Relaxed structures from a DFT study of an adlayer of (CH3)3CN on N-terminated ε-TaN(10-11)

They can include metastable forms and reference structures, such as a clean host or a free molecule. Learned potentials proposed many of the starting structures, and made any amorphous part.

A slab (C12H27N87Ta84), relaxed in rev-vdW-DF2 with the first 98 atoms held:
210
Lattice="14.9646 0 0 -5.2147 13.088 0 0 0 27.5" pbc="T T F"
N 11.251 1.442 6
N 1.955 3.312 6
N 7.623 5.182 6
N -1.673 7.051 6
N 3.996 8.921 6
N 9.664 10.791 6
N 0.368 12.661 6
Ta 7.607 0.112 6.553
Ta 13.276 1.981 6.553
Ta 3.98 3.851 6.553
Ta 9.648 5.721 6.553
Ta 0.352 7.59 6.553
Ta 6.02 9.46 6.553
Ta -3.276 11.33 6.553
N 3.023 0.073 6.961
Ta 1.599 1.541 6.961
N 8.692 1.943 6.961
Ta 7.267 3.411 6.961
N -0.604 3.812 6.961
Ta -2.029 5.281 6.961
N 5.064 5.682 6.961
Ta 3.64 7.15 6.961
N 10.732 7.552 6.961
Ta 9.308 9.02 6.961
N 1.436 9.422 6.961
Ta 0.012 10.89 6.961
N 7.105 11.291 6.961
Ta 5.68 12.76 6.961
Ta 4.886 1.101 7.369
Ta 10.555 2.971 7.369
Ta 1.259 4.841 7.369
Ta 6.927 6.711 7.369
Ta -2.369 8.58 7.369
Ta 3.3 10.45 7.369
Ta 8.968 12.32 7.369
N -0.182 1.239 7.922
N 5.487 3.109 7.922
N 11.155 4.979 7.922
N 1.859 6.848 7.922
N 7.527 8.718 7.922
N -1.769 10.588 7.922
N 3.9 12.457 7.922
N 6.716 0.673 8.447
N 12.385 2.542 8.447
N 3.089 4.412 8.447
N 8.757 6.282 8.447
N -0.539 8.151 8.447
N 5.129 10.021 8.447
N -4.167 11.891 8.447
Ta 8.741 1.212 9
Ta -0.555 3.081 9
Ta 5.113 4.951 9
Ta 10.782 6.821 9
Ta 1.486 8.69 9
Ta 7.154 10.56 9
Ta -2.142 12.43 9
Ta 12.029 0.772 9.408
N 4.157 1.173 9.408
Ta 2.733 2.641 9.408
N 9.826 3.043 9.408
Ta 8.401 4.511 9.408
N 0.529 4.912 9.408
Ta -0.895 6.381 9.408
N 6.198 6.782 9.408
Ta 4.773 8.251 9.408
N -3.098 8.652 9.408
Ta 10.442 10.12 9.408
N 2.57 10.521 9.408
Ta 1.146 11.99 9.408
N 8.239 12.391 9.408
Ta 0.352 0.332 9.816
Ta 6.02 2.201 9.816
Ta 11.689 4.071 9.816
Ta 2.393 5.941 9.816
Ta 8.061 7.811 9.816
Ta -1.235 9.68 9.816
Ta 4.433 11.55 9.816
N 10.248 0.469 10.369
N 0.952 2.339 10.369
N 6.62 4.209 10.369
N 12.289 6.078 10.369
N 2.993 7.948 10.369
N 8.661 9.818 10.369
N -0.635 11.688 10.369
N 7.85 1.772 10.894
N -1.446 3.642 10.894
N 4.223 5.512 10.894
N 9.891 7.382 10.894
N 0.595 9.251 10.894
N 6.263 11.121 10.894
N -3.033 12.991 10.894
Ta 4.206 0.442 11.447
Ta 9.875 2.312 11.447
Ta 0.579 4.181 11.447
Ta 6.247 6.051 11.447
Ta -3.049 7.921 11.447
Ta 2.619 9.79 11.447
Ta 8.288 11.66 11.447
Ta 13.18 1.867 11.847
Ta 5.923 9.343 11.849
Ta 7.507 0.001 11.853
N 14.598 0.398 11.863
N 5.292 2.269 11.858
Ta 3.867 3.737 11.853
N 10.957 4.144 11.866
Ta 9.532 5.609 11.864
N 1.672 6.001 11.864
Ta 0.259 7.474 11.855
N 7.34 7.878 11.862
N -1.966 9.751 11.869
Ta -3.388 11.219 11.864
N 3.706 11.62 11.866
Ta 1.483 1.439 12.259
Ta 7.142 3.31 12.267
Ta 12.816 5.173 12.281
Ta 3.529 7.036 12.266
Ta 9.188 8.92 12.261
Ta -0.108 10.778 12.287
Ta 5.571 12.653 12.271
N 11.405 1.58 12.799
N 2.068 3.443 12.791
N 7.741 5.32 12.802
N -1.52 7.189 12.808
N 4.139 9.053 12.797
N 9.784 10.926 12.798
N 0.522 12.795 12.803
N 3.32 0.971 13.29
N 8.982 2.85 13.279
N -0.321 4.7 13.332
N 5.348 6.574 13.332
N 11.017 8.451 13.274
N 1.723 10.304 13.339
N 7.39 12.179 13.329
Ta 5.406 1.559 13.914
Ta 11.05 3.437 13.922
Ta 1.769 5.298 13.934
Ta 7.449 7.169 13.947
Ta -1.873 9.044 13.928
Ta 3.785 10.965 13.938
Ta 9.486 12.776 13.947
N 0.746 1.532 14.283
Ta -0.73 2.896 14.254
N 6.399 3.418 14.303
Ta 4.92 4.773 14.257
N 2.819 7.136 14.324
Ta 1.329 8.5 14.265
N 8.464 9.014 14.298
Ta 6.977 10.378 14.262
N 4.847 12.805 14.332
Ta 8.614 1.127 14.378
N 12.088 5.313 14.354
Ta 10.644 6.727 14.382
N -0.839 10.916 14.359
Ta -2.282 12.332 14.394
Ta 11.981 0.708 14.603
Ta -0.932 6.316 14.613
Ta 4.699 8.216 14.594
Ta 1.116 11.952 14.61
Ta 2.67 2.473 14.662
Ta 8.352 4.377 14.66
Ta 10.387 9.982 14.651
N 6.814 0.695 15.182
N 12.495 2.551 15.154
N 3.203 4.359 15.162
N 8.87 6.25 15.196
N -0.42 8.158 15.153
N 5.232 10.042 15.155
N -4.062 11.853 15.196
N 9.193 2.818 15.731
N 11.291 8.442 15.704
N 3.426 0.958 15.779
H 11.163 1.257 16.947
H 9.565 0.413 17.041
H -1.701 6.953 16.997
H 11.681 6.085 17.054
H -1.192 11.748 17.129
H 0.292 12.767 17.117
C 3.651 0.816 17.235
H 5.323 2.205 17.223
C 9.462 2.611 17.174
H 11.312 3.755 17.183
C 11.535 8.275 17.158
H -1.591 9.436 17.174
C 10.158 1.262 17.422
C -2.717 6.943 17.444
H 7.465 1.812 17.519
H 9.509 7.503 17.456
H -3.072 10.391 17.501
C -0.723 12.654 17.541
H -3.505 12.928 17.504
H 3.759 2.962 17.62
H 9.843 4.715 17.554
C 10.344 3.746 17.707
H 9.675 9.256 17.732
C -2.568 9.429 17.681
H 1.684 1.602 17.751
C 4.376 2.061 17.763
H 7.6 3.573 17.777
C 2.276 0.687 17.917
C 8.113 2.607 17.914
C 10.169 8.279 17.87
H 10.329 1.094 18.497
H -2.576 6.788 18.525
H -0.609 12.507 18.626
H 4.597 1.96 18.837
H 10.532 3.621 18.786
H -2.397 9.328 18.765
H 2.398 0.545 19.003
H 8.26 2.443 18.993
H 10.291 8.109 18.951

A slab (C12H27N87Ta84), relaxed in rev-vdW-DF2 with the first 98 atoms held:
210
Lattice="14.9646 0 0 -5.2147 13.088 0 0 0 27.5" pbc="T T F"
N 11.251 1.442 6
N 1.955 3.312 6
N 7.623 5.182 6
N -1.673 7.051 6
N 3.996 8.921 6
N 9.664 10.791 6
N 0.368 12.661 6
Ta 7.607 0.112 6.553
Ta 13.276 1.981 6.553
Ta 3.98 3.851 6.553
Ta 9.648 5.721 6.553
Ta 0.352 7.59 6.553
Ta 6.02 9.46 6.553
Ta -3.276 11.33 6.553
N 3.023 0.073 6.961
Ta 1.599 1.541 6.961
N 8.692 1.943 6.961
Ta 7.267 3.411 6.961
N -0.604 3.812 6.961
Ta -2.029 5.281 6.961
N 5.064 5.682 6.961
Ta 3.64 7.15 6.961
N 10.732 7.552 6.961
Ta 9.308 9.02 6.961
N 1.436 9.422 6.961
Ta 0.012 10.89 6.961
N 7.105 11.291 6.961
Ta 5.68 12.76 6.961
Ta 4.886 1.101 7.369
Ta 10.555 2.971 7.369
Ta 1.259 4.841 7.369
Ta 6.927 6.711 7.369
Ta -2.369 8.58 7.369
Ta 3.3 10.45 7.369
Ta 8.968 12.32 7.369
N -0.182 1.239 7.922
N 5.487 3.109 7.922
N 11.155 4.979 7.922
N 1.859 6.848 7.922
N 7.527 8.718 7.922
N -1.769 10.588 7.922
N 3.9 12.457 7.922
N 6.716 0.673 8.447
N 12.385 2.542 8.447
N 3.089 4.412 8.447
N 8.757 6.282 8.447
N -0.539 8.151 8.447
N 5.129 10.021 8.447
N -4.167 11.891 8.447
Ta 8.741 1.212 9
Ta -0.555 3.081 9
Ta 5.113 4.951 9
Ta 10.782 6.821 9
Ta 1.486 8.69 9
Ta 7.154 10.56 9
Ta -2.142 12.43 9
Ta 12.029 0.772 9.408
N 4.157 1.173 9.408
Ta 2.733 2.641 9.408
N 9.826 3.043 9.408
Ta 8.401 4.511 9.408
N 0.529 4.912 9.408
Ta -0.895 6.381 9.408
N 6.198 6.782 9.408
Ta 4.773 8.251 9.408
N -3.098 8.652 9.408
Ta 10.442 10.12 9.408
N 2.57 10.521 9.408
Ta 1.146 11.99 9.408
N 8.239 12.391 9.408
Ta 0.352 0.332 9.816
Ta 6.02 2.201 9.816
Ta 11.689 4.071 9.816
Ta 2.393 5.941 9.816
Ta 8.061 7.811 9.816
Ta -1.235 9.68 9.816
Ta 4.433 11.55 9.816
N 10.248 0.469 10.369
N 0.952 2.339 10.369
N 6.62 4.209 10.369
N 12.289 6.078 10.369
N 2.993 7.948 10.369
N 8.661 9.818 10.369
N -0.635 11.688 10.369
N 7.85 1.772 10.894
N -1.446 3.642 10.894
N 4.223 5.512 10.894
N 9.891 7.382 10.894
N 0.595 9.251 10.894
N 6.263 11.121 10.894
N -3.033 12.991 10.894
Ta 4.206 0.442 11.447
Ta 9.875 2.312 11.447
Ta 0.579 4.181 11.447
Ta 6.247 6.051 11.447
Ta -3.049 7.921 11.447
Ta 2.619 9.79 11.447
Ta 8.288 11.66 11.447
Ta 0.26 7.478 11.849
N -1.963 9.748 11.85
Ta 7.494 -0.001 11.858
N 14.592 0.388 11.875
Ta 13.178 1.862 11.861
N 5.295 2.265 11.863
Ta 3.881 3.733 11.857
N 10.962 4.143 11.861
Ta 9.547 5.608 11.854
N 1.672 6.006 11.866
N 7.342 7.883 11.864
Ta 5.922 9.354 11.859
Ta -3.39 11.219 11.853
N 3.705 11.618 11.866
Ta 1.473 1.413 12.277
Ta 7.153 3.3 12.272
Ta 12.824 5.175 12.273
Ta 3.532 7.042 12.276
Ta 9.199 8.924 12.267
Ta -0.114 10.791 12.258
Ta 5.553 12.656 12.262
N 11.376 1.579 12.793
N 2.091 3.435 12.805
N 7.765 5.319 12.798
N -1.507 7.184 12.789
N 4.146 9.06 12.806
N 9.783 10.929 12.804
N 0.481 12.796 12.797
N 3.298 0.958 13.336
N 8.972 2.834 13.331
N -0.322 4.694 13.333
N 5.355 6.565 13.338
N 11.044 8.434 13.299
N 1.721 10.326 13.276
N 7.368 12.193 13.292
Ta 5.386 1.565 13.938
Ta 11.049 3.465 13.933
Ta 1.748 5.354 13.94
Ta 7.427 7.22 13.948
Ta -1.824 9.035 13.898
Ta 3.789 10.903 13.926
Ta 9.462 12.7 13.983
Ta 8.532 1.04 14.261
N 0.744 1.493 14.342
Ta -0.731 2.899 14.259
N 6.439 3.405 14.328
Ta 4.937 4.76 14.275
N 12.116 5.311 14.33
N 2.818 7.189 14.341
N 8.459 9.056 14.303
Ta 6.985 10.419 14.294
N -0.846 10.898 14.299
Ta -2.346 12.233 14.256
N 4.793 12.759 14.316
Ta 10.643 6.693 14.39
Ta 1.371 8.596 14.379
Ta 11.898 0.66 14.646
Ta 2.646 2.6 14.603
Ta 8.342 4.492 14.596
Ta -0.927 6.34 14.599
Ta 4.749 8.195 14.6
Ta 10.431 9.879 14.692
Ta 1.073 11.836 14.653
N 12.494 2.543 15.134
N 6.812 0.624 15.172
N 3.182 4.423 15.156
N 8.826 6.308 15.186
N -0.429 8.185 15.17
N 5.238 10.043 15.171
N -4.024 11.777 15.192
N 8.063 12.591 15.624
N 2.002 10.315 15.708
N 11.059 8.366 15.845
H 11.688 5.923 17.002
H -1.783 6.944 16.95
H 3.952 8.77 16.976
H 0.476 0.259 17.141
H 2.346 7.949 17.078
H 4.124 11.269 17.135
C 8.156 12.679 17.1
H 11.755 1.077 17.225
H 14.242 1.59 17.17
C 2.265 10.148 17.159
C 11.345 8.085 17.267
H -1.924 9.441 17.314
H 7.679 10.566 17.349
H 9.433 10.942 17.28
H 5.994 12.442 17.321
C 12.19 6.807 17.429
C 2.946 8.798 17.444
C 14.465 0.575 17.536
H 0.258 9.381 17.514
H 2.678 12.264 17.483
C 11.998 0.065 17.614
H 9.454 7.032 17.567
H 0.411 11.146 17.735
C 3.159 11.29 17.662
C 8.457 11.286 17.656
H -3.459 10.193 17.809
H 9.382 8.768 17.934
C -2.858 9.274 17.869
C 0.914 10.177 17.894
C 10.011 7.871 18.006
H -2.582 6.599 18.492
H 3.106 8.654 18.524
H 14.521 0.617 18.635
H 11.978 0.156 18.712
H 3.346 11.188 18.743
H 8.501 11.296 18.757
H -2.611 9.088 18.926
H 1.053 10.037 18.977
H 10.198 7.662 19.07

A slab (C12H27N87Ta84), relaxed in rev-vdW-DF2 with the first 98 atoms held:
210
Lattice="14.9646 0 0 -5.2147 13.088 0 0 0 27.5" pbc="T T F"
N 11.251 1.442 6
N 1.955 3.312 6
N 7.623 5.182 6
N -1.673 7.051 6
N 3.996 8.921 6
N 9.664 10.791 6
N 0.368 12.661 6
Ta 7.607 0.112 6.553
Ta 13.276 1.981 6.553
Ta 3.98 3.851 6.553
Ta 9.648 5.721 6.553
Ta 0.352 7.59 6.553
Ta 6.02 9.46 6.553
Ta -3.276 11.33 6.553
N 3.023 0.073 6.961
Ta 1.599 1.541 6.961
N 8.692 1.943 6.961
Ta 7.267 3.411 6.961
N -0.604 3.812 6.961
Ta -2.029 5.281 6.961
N 5.064 5.682 6.961
Ta 3.64 7.15 6.961
N 10.732 7.552 6.961
Ta 9.308 9.02 6.961
N 1.436 9.422 6.961
Ta 0.012 10.89 6.961
N 7.105 11.291 6.961
Ta 5.68 12.76 6.961
Ta 4.886 1.101 7.369
Ta 10.555 2.971 7.369
Ta 1.259 4.841 7.369
Ta 6.927 6.711 7.369
Ta -2.369 8.58 7.369
Ta 3.3 10.45 7.369
Ta 8.968 12.32 7.369
N -0.182 1.239 7.922
N 5.487 3.109 7.922
N 11.155 4.979 7.922
N 1.859 6.848 7.922
N 7.527 8.718 7.922
N -1.769 10.588 7.922
N 3.9 12.457 7.922
N 6.716 0.673 8.447
N 12.385 2.542 8.447
N 3.089 4.412 8.447
N 8.757 6.282 8.447
N -0.539 8.151 8.447
N 5.129 10.021 8.447
N -4.167 11.891 8.447
Ta 8.741 1.212 9
Ta -0.555 3.081 9
Ta 5.113 4.951 9
Ta 10.782 6.821 9
Ta 1.486 8.69 9
Ta 7.154 10.56 9
Ta -2.142 12.43 9
Ta 12.029 0.772 9.408
N 4.157 1.173 9.408
Ta 2.733 2.641 9.408
N 9.826 3.043 9.408
Ta 8.401 4.511 9.408
N 0.529 4.912 9.408
Ta -0.895 6.381 9.408
N 6.198 6.782 9.408
Ta 4.773 8.251 9.408
N -3.098 8.652 9.408
Ta 10.442 10.12 9.408
N 2.57 10.521 9.408
Ta 1.146 11.99 9.408
N 8.239 12.391 9.408
Ta 0.352 0.332 9.816
Ta 6.02 2.201 9.816
Ta 11.689 4.071 9.816
Ta 2.393 5.941 9.816
Ta 8.061 7.811 9.816
Ta -1.235 9.68 9.816
Ta 4.433 11.55 9.816
N 10.248 0.469 10.369
N 0.952 2.339 10.369
N 6.62 4.209 10.369
N 12.289 6.078 10.369
N 2.993 7.948 10.369
N 8.661 9.818 10.369
N -0.635 11.688 10.369
N 7.85 1.772 10.894
N -1.446 3.642 10.894
N 4.223 5.512 10.894
N 9.891 7.382 10.894
N 0.595 9.251 10.894
N 6.263 11.121 10.894
N -3.033 12.991 10.894
Ta 4.206 0.442 11.447
Ta 9.875 2.312 11.447
Ta 0.579 4.181 11.447
Ta 6.247 6.051 11.447
Ta -3.049 7.921 11.447
Ta 2.619 9.79 11.447
Ta 8.288 11.66 11.447
Ta 2.3 13.083 11.838
N 14.59 0.408 11.862
Ta 13.161 1.874 11.869
N 5.294 2.26 11.856
Ta 3.872 3.737 11.86
N 10.964 4.142 11.864
Ta 9.546 5.605 11.852
N 1.67 5.996 11.875
Ta 0.258 7.471 11.86
N 7.329 7.886 11.866
Ta 5.911 9.349 11.858
N -1.959 9.748 11.862
Ta -3.372 11.218 11.852
N 3.716 11.613 11.861
Ta 1.479 1.444 12.273
Ta 7.149 3.3 12.27
Ta 12.813 5.18 12.256
Ta 3.514 7.022 12.283
Ta 9.195 8.917 12.277
Ta -0.099 10.78 12.268
Ta 5.569 12.658 12.261
N 11.362 1.583 12.799
N 2.076 3.45 12.81
N 7.759 5.318 12.802
N -1.543 7.185 12.79
N 4.131 9.047 12.807
N 9.821 10.935 12.798
N 0.529 12.787 12.788
N 3.321 0.957 13.287
N 8.974 2.841 13.329
N -0.344 4.707 13.286
N 5.343 6.564 13.339
N 11.014 8.437 13.334
N 1.718 10.304 13.326
N 7.41 12.201 13.291
Ta 5.41 1.546 13.903
Ta 11.058 3.438 13.942
Ta 7.404 7.235 13.94
Ta -1.874 9.068 13.93
Ta 3.801 10.942 13.943
Ta 9.484 12.789 13.924
Ta 1.757 5.22 13.981
Ta 8.578 1.04 14.25
N 0.741 1.576 14.329
Ta -0.734 2.94 14.309
N 6.427 3.407 14.33
Ta 4.93 4.754 14.266
N 12.077 5.275 14.307
Ta 10.587 6.641 14.264
N 2.786 7.103 14.345
Ta 1.313 8.507 14.26
N 8.472 9.074 14.341
N -0.812 10.912 14.324
N 4.829 12.764 14.283
Ta 7.011 10.474 14.396
Ta -2.267 12.309 14.38
Ta 8.325 4.481 14.598
Ta -1.019 6.259 14.642
Ta 4.706 8.221 14.609
Ta 10.409 10.086 14.6
Ta 1.094 11.921 14.602
Ta 11.98 0.635 14.656
Ta 2.729 2.411 14.687
N 6.843 0.685 15.14
N -0.425 8.144 15.132
N 12.497 2.521 15.19
N 3.24 4.298 15.19
N 8.84 6.308 15.161
N 5.205 10.039 15.19
N -4.078 11.913 15.187
N 0.346 5.068 15.614
N 3.487 0.883 15.794
N 7.496 12.174 15.769
H 0.451 12.535 16.857
H -1.069 11.534 16.952
C 0.415 5.145 17.091
H 7.807 9.808 17.141
H 9.397 10.652 17.082
H 14.726 0.099 17.244
C 3.849 0.619 17.206
H 5.593 1.924 17.192
H 2.452 5.902 17.158
H -1.274 6.552 17.169
H 1.198 7.18 17.191
C 7.69 12.001 17.225
H 0.038 3.008 17.318
H 1.773 3.474 17.302
H -1.742 4.807 17.284
C -0.539 12.413 17.352
C 1.46 6.172 17.549
C 8.384 10.664 17.529
H 5.657 11.233 17.475
H 13.244 1.032 17.601
C 0.77 3.765 17.649
C -0.989 5.557 17.578
H -3.24 12.671 17.619
H 4.078 2.735 17.678
H 5.814 12.991 17.731
C 13.757 0.07 17.764
C 4.657 1.802 17.758
C 6.303 12.017 17.896
C 2.554 0.429 18.016
H 1.928 1.329 17.961
H -0.311 12.212 18.41
H 1.507 6.203 18.648
H 8.509 10.518 18.614
H -1.03 5.674 18.673
H 4.909 1.64 18.818
H 0.78 3.771 18.752
H 8.726 13.042 18.844
H 6.399 11.859 18.982
H 2.79 0.234 19.074

A slab (C12H27N87Ta84), relaxed in rev-vdW-DF2 with the first 98 atoms held:
210
Lattice="14.9646 0 0 -5.2147 13.088 0 0 0 27.5" pbc="T T F"
N 11.251 1.442 6
N 1.955 3.312 6
N 7.623 5.182 6
N -1.673 7.051 6
N 3.996 8.921 6
N 9.664 10.791 6
N 0.368 12.661 6
Ta 7.607 0.112 6.553
Ta 13.276 1.981 6.553
Ta 3.98 3.851 6.553
Ta 9.648 5.721 6.553
Ta 0.352 7.59 6.553
Ta 6.02 9.46 6.553
Ta -3.276 11.33 6.553
N 3.023 0.073 6.961
Ta 1.599 1.541 6.961
N 8.692 1.943 6.961
Ta 7.267 3.411 6.961
N -0.604 3.812 6.961
Ta -2.029 5.281 6.961
N 5.064 5.682 6.961
Ta 3.64 7.15 6.961
N 10.732 7.552 6.961
Ta 9.308 9.02 6.961
N 1.436 9.422 6.961
Ta 0.012 10.89 6.961
N 7.105 11.291 6.961
Ta 5.68 12.76 6.961
Ta 4.886 1.101 7.369
Ta 10.555 2.971 7.369
Ta 1.259 4.841 7.369
Ta 6.927 6.711 7.369
Ta -2.369 8.58 7.369
Ta 3.3 10.45 7.369
Ta 8.968 12.32 7.369
N -0.182 1.239 7.922
N 5.487 3.109 7.922
N 11.155 4.979 7.922
N 1.859 6.848 7.922
N 7.527 8.718 7.922
N -1.769 10.588 7.922
N 3.9 12.457 7.922
N 6.716 0.673 8.447
N 12.385 2.542 8.447
N 3.089 4.412 8.447
N 8.757 6.282 8.447
N -0.539 8.151 8.447
N 5.129 10.021 8.447
N -4.167 11.891 8.447
Ta 8.741 1.212 9
Ta -0.555 3.081 9
Ta 5.113 4.951 9
Ta 10.782 6.821 9
Ta 1.486 8.69 9
Ta 7.154 10.56 9
Ta -2.142 12.43 9
Ta 12.029 0.772 9.408
N 4.157 1.173 9.408
Ta 2.733 2.641 9.408
N 9.826 3.043 9.408
Ta 8.401 4.511 9.408
N 0.529 4.912 9.408
Ta -0.895 6.381 9.408
N 6.198 6.782 9.408
Ta 4.773 8.251 9.408
N -3.098 8.652 9.408
Ta 10.442 10.12 9.408
N 2.57 10.521 9.408
Ta 1.146 11.99 9.408
N 8.239 12.391 9.408
Ta 0.352 0.332 9.816
Ta 6.02 2.201 9.816
Ta 11.689 4.071 9.816
Ta 2.393 5.941 9.816
Ta 8.061 7.811 9.816
Ta -1.235 9.68 9.816
Ta 4.433 11.55 9.816
N 10.248 0.469 10.369
N 0.952 2.339 10.369
N 6.62 4.209 10.369
N 12.289 6.078 10.369
N 2.993 7.948 10.369
N 8.661 9.818 10.369
N -0.635 11.688 10.369
N 7.85 1.772 10.894
N -1.446 3.642 10.894
N 4.223 5.512 10.894
N 9.891 7.382 10.894
N 0.595 9.251 10.894
N 6.263 11.121 10.894
N -3.033 12.991 10.894
Ta 4.206 0.442 11.447
Ta 9.875 2.312 11.447
Ta 0.579 4.181 11.447
Ta 6.247 6.051 11.447
Ta -3.049 7.921 11.447
Ta 2.619 9.79 11.447
Ta 8.288 11.66 11.447
Ta 9.543 5.606 11.85
Ta 2.308 13.081 11.846
N 14.595 0.409 11.865
Ta 13.175 1.872 11.855
N 5.294 2.265 11.859
Ta 3.872 3.742 11.874
N 10.962 4.139 11.858
N 1.67 6.002 11.878
Ta 0.251 7.475 11.857
N 7.332 7.869 11.873
Ta 5.919 9.342 11.862
N -1.965 9.755 11.864
Ta -3.383 11.218 11.855
N 3.717 11.606 11.861
Ta 12.812 5.181 12.247
Ta 1.486 1.448 12.271
Ta 7.149 3.3 12.276
Ta 3.506 7.033 12.27
Ta 9.183 8.899 12.279
Ta -0.102 10.783 12.27
Ta 5.572 12.649 12.27
N 11.398 1.58 12.799
N 2.075 3.455 12.815
N 7.766 5.315 12.818
N -1.547 7.191 12.791
N 4.115 9.042 12.797
N 9.8 10.929 12.804
N 0.532 12.792 12.791
N 3.326 0.961 13.288
N 8.979 2.823 13.316
N -0.341 4.722 13.266
N 5.325 6.563 13.305
N 11.012 8.45 13.332
N 1.713 10.309 13.329
N 7.393 12.189 13.333
Ta 5.414 1.557 13.911
Ta 11.051 3.465 13.933
Ta -1.883 9.07 13.934
Ta 3.804 10.918 13.932
Ta 9.468 12.837 13.949
Ta 1.747 5.225 13.969
Ta 7.405 7.135 13.981
Ta 8.599 1.027 14.268
N 0.761 1.591 14.329
Ta -0.699 2.979 14.348
N 6.431 3.424 14.346
Ta 4.937 4.775 14.297
N 12.076 5.294 14.289
Ta 10.594 6.651 14.252
N 2.749 7.1 14.33
Ta 1.287 8.509 14.255
N 8.449 8.999 14.337
Ta 6.977 10.393 14.258
N -0.815 10.916 14.331
N 4.869 12.756 14.328
Ta -2.281 12.309 14.383
Ta 11.978 0.756 14.594
Ta 8.388 4.419 14.611
Ta -1.023 6.256 14.631
Ta 10.369 10.107 14.604
Ta 1.098 11.929 14.604
Ta 2.742 2.429 14.677
Ta 4.639 8.123 14.658
N 6.846 0.69 15.141
N 5.243 10.008 15.133
N 12.496 2.588 15.18
N 3.227 4.322 15.203
N 8.891 6.243 15.181
N -0.44 8.128 15.151
N -4.091 11.921 15.188
N 0.217 4.883 15.588
N 6.049 7.032 15.65
N 3.493 0.882 15.783
H 0.452 12.564 16.87
H -1.05 11.535 16.951
C 0.256 4.941 17.073
H -1.403 6.386 17.141
C 6.203 7.074 17.121
H 8.275 7.747 17.118
C 3.826 0.612 17.203
H 5.545 1.95 17.23
H 13.052 4.653 17.211
H 7.493 5.32 17.235
H 2.3 5.639 17.186
H 1.088 6.957 17.187
H 7.072 9.07 17.204
H -0.147 2.801 17.291
H 1.589 3.257 17.282
H 5.734 4.951 17.325
H 4.05 6.845 17.409
H 4.613 8.559 17.366
C -0.539 12.423 17.356
C -1.148 5.376 17.537
C 7.309 8.05 17.545
C 0.586 3.555 17.627
C 6.521 5.662 17.632
C 1.311 5.943 17.556
H -3.268 12.643 17.559
H 4.005 2.729 17.694
C 4.856 7.535 17.709
C 4.601 1.806 17.779
H 1.886 1.286 17.949
C 2.519 0.391 17.986
H -0.32 12.224 18.416
H -1.205 5.478 18.633
H 7.395 8.071 18.643
H 0.594 3.553 18.729
H 6.587 5.646 18.731
H 1.336 5.976 18.656
H 4.837 1.643 18.843
H 4.875 7.569 18.81
H 2.743 0.168 19.041
